Relaxed structures: Fm-3m Pd(110) on P4/nmm ThOS(001)

3 cells of Pd(110) on 2 of ThOS(001), with [001] along [100]; the film is strained by +1.8% and −4.0% in the plane and +1.0% along its normal. The learned potential PET-MAD placed the film on the substrate, for up to three pairs of terminations. DFT then relaxed up to 6 Å on each side of the interface, with the rest of the substrate held and the rest of the film rigid, and the same atoms of each slab alone.

The interface (O16Pd27S16Th16), relaxed in r2SCAN+rVV10:
75
Lattice="3.9669 0 0 0 7.9338 0 0 0 51.2" pbc="T T F"
S 1.977 0.004 6.745
S 1.977 3.97 6.745
Th 3.966 1.981 7.874
Th 3.966 5.948 7.874
O 0.002 0 9.204
O 1.986 1.984 9.205
O 0.002 3.967 9.204
O 1.986 5.951 9.205
Th 1.984 0.002 10.546
Th 1.984 3.968 10.546
S 0 1.983 11.632
S 0 5.95 11.632
S 1.983 0 13.509
S 1.983 3.967 13.509
Th 0 1.983 14.596
Th 0 5.95 14.596
O 0 0 15.947
O 1.983 1.983 15.947
O 0 3.967 15.947
O 1.983 5.95 15.947
Th 1.983 0 17.298
Th 1.983 3.967 17.298
S 0 1.983 18.385
S 0 5.95 18.385
S 1.983 0 20.262
S 1.983 3.967 20.262
Th 0 1.983 21.349
Th 0 5.95 21.349
O 0 0 22.7
O 1.983 1.983 22.7
O 0 3.967 22.7
O 1.983 5.95 22.7
Th 1.983 0 24.051
Th 1.983 3.967 24.051
S 0 1.983 25.138
S 0 5.95 25.138
S 1.983 0 27.015
S 1.983 3.967 27.015
Th 0 1.965 28.1
Th 0 5.968 28.099
O 0.001 3.967 29.392
O 0 0 29.475
O 1.984 1.96 29.47
O 1.984 5.973 29.469
Th 1.983 3.967 30.723
Th 1.984 0 30.863
S 0.001 2.048 32.006
S 0 5.883 32.006
Pd 1.983 2.591 33.385
Pd 1.983 5.317 33.388
Pd 1.983 7.921 33.62
Pd 3.966 3.953 34.8
Pd 3.966 1.313 34.934
Pd 3.966 6.593 34.936
Pd 1.983 2.642 36.254
Pd 1.983 5.264 36.256
Pd 1.983 7.92 36.365
Pd 3.966 3.953 37.631
Pd 3.966 1.32 37.684
Pd 3.966 6.587 37.685
Pd 1.983 2.632 39.061
Pd 1.983 5.276 39.061
Pd 1.983 7.921 39.061
Pd 0 1.309 40.419
Pd 0 3.953 40.419
Pd 0 6.598 40.419
Pd 1.983 2.632 41.799
Pd 1.983 5.277 41.799
Pd 1.983 7.921 41.799
Pd 0.001 1.307 43.221
Pd 0.001 3.952 43.221
Pd 0.001 6.596 43.221
Pd 1.986 2.628 44.505
Pd 1.986 5.272 44.505
Pd 1.986 7.917 44.505

The strained slab of Fm-3m Pd(110) alone (Pd27), relaxed in r2SCAN+rVV10:
27
Lattice="3.9669 0 0 0 7.9338 0 0 0 24" pbc="T T F"
Pd 1.985 2.629 6.552
Pd 1.985 5.273 6.553
Pd 1.984 7.918 6.553
Pd 0 1.306 7.824
Pd 0 3.951 7.824
Pd 0 6.596 7.825
Pd 1.983 2.629 9.247
Pd 1.983 5.274 9.248
Pd 1.983 7.918 9.248
Pd 3.966 1.308 10.626
Pd 3.966 3.952 10.625
Pd 3.966 6.597 10.626
Pd 1.983 2.631 12.007
Pd 1.983 5.275 12.007
Pd 1.983 7.92 12.007
Pd 0 1.308 13.365
Pd 0 3.952 13.365
Pd 0 6.597 13.365
Pd 1.983 2.631 14.745
Pd 1.983 5.276 14.745
Pd 1.983 7.92 14.745
Pd 0.001 1.306 16.167
Pd 0.001 3.951 16.167
Pd 0.001 6.595 16.167
Pd 1.986 2.627 17.451
Pd 1.986 5.271 17.451
Pd 1.986 7.916 17.451
